Tetragonal KNaPo from first principles

This crystal was modelled from CsNaPo (P4/nmm; itself a constructed crystal) by replacing Cs by K.

Method
The geometry is from HSE06 (VASP, 450 eV cutoff) under symmetry constraints. Single-point runs followed with r2SCAN+SOC (VASP). Values from r2SCAN (VASP) follow a separate relaxation.

Computing times, on virtual CPUs of a shared AMD EPYC server
Method | k-points | One run
HSE06 (VASP) | 3×3×2 | 8.5 min on 2 CPUs
r2SCAN (VASP) | 5×5×3 | 3.5 min on 1 CPU
r2SCAN+SOC (VASP) | 5×5×3 | 7.5 min on 4 CPUs
Hartree-Fock (VASP) | 3×3×2 | 6.1 min on 2 CPUs
HSE06+BSE (VASP) | 6×6×3 | 21 min on 16 CPUs
One run is the wall time to compute the 6-atom cell from scratch, at fixed geometry with those k-points, plus any analysis of its bands, orbitals and charges, which differs between methods. Semilocal runs correct the energies, forces and stresses of HSE06 (VASP) for a coarse k-mesh, and a single run's time leaves them out. The time of a method with +BSE in its name includes its semilocal bands and screening, but not the run whose gap it borrows.

Spin-orbit coupling splits the 6p bands of Po by 2 eV or more, so the gaps, masses and densities of states of a method without it are rough. Optical values are for the mean permittivity over polarisations, from direct transitions, broadened by 0.1 eV or more, and lack excitons, local fields and phonons. They have a k-mesh of their own (12×12×8), which can leave them a few per cent off. For HSE06 they come from its own bands, often on a coarser mesh. The onset of absorption is not the band gap. In tests on known crystals, it was typically 23% too low in PBEsol and 8% too low in r2SCAN, but 9% too high with the hybrid HSE06. In tests on transparent crystals, the index at 589 nm was typically 11% too high in PBEsol and 6% too high in r2SCAN, and 3 or 4% off with the hybrid HSE06. The HSE06 k-mesh is coarse, which can put its gap about 0.05 eV off.

Structure
The crystal is tetragonal (P4/nmm). Its primitive cell in extended XYZ format, in Å:
6
Lattice="5.1564 0 0 0 5.1564 0 0 0 8.5163" pbc="T T T"
Na 0 0 0
Na 2.578 2.578 0
K 2.578 0 2.965
K 0 2.578 5.551
Po 2.578 0 6.591
Po 0 2.578 1.925

Stability
At 0 K, PBEsol in the program VASP finds no imaginary vibration at the zone centre.

Properties
Property | HSE06 | r2SCAN | r2SCAN+SOC
Band gap (eV) | 1.92 | 1.82 | 1.18
Formation energy (eV/atom) | −1.000 | −1.072 | n/a
Volume per atom (Å³) | 37.74 | 37.36 | n/a
Onset of strong absorption (10 per μm), in eV | 3.15 | 3.01 | n/a
Reflectance at 589 nm (%) | 18.7 | 18.1 | n/a
Refractive index at 589 nm | 2.52 | 2.46 | n/a

In HSE06 the gap is direct; the valence edge is mainly Po p; the conduction edge is mainly Po s, Na s and K s. Hartree-Fock typically makes a semiconductor's gap 5.9 eV too wide. Hartree-Fock in the program VASP disagrees on the band gap, giving 7.04 eV.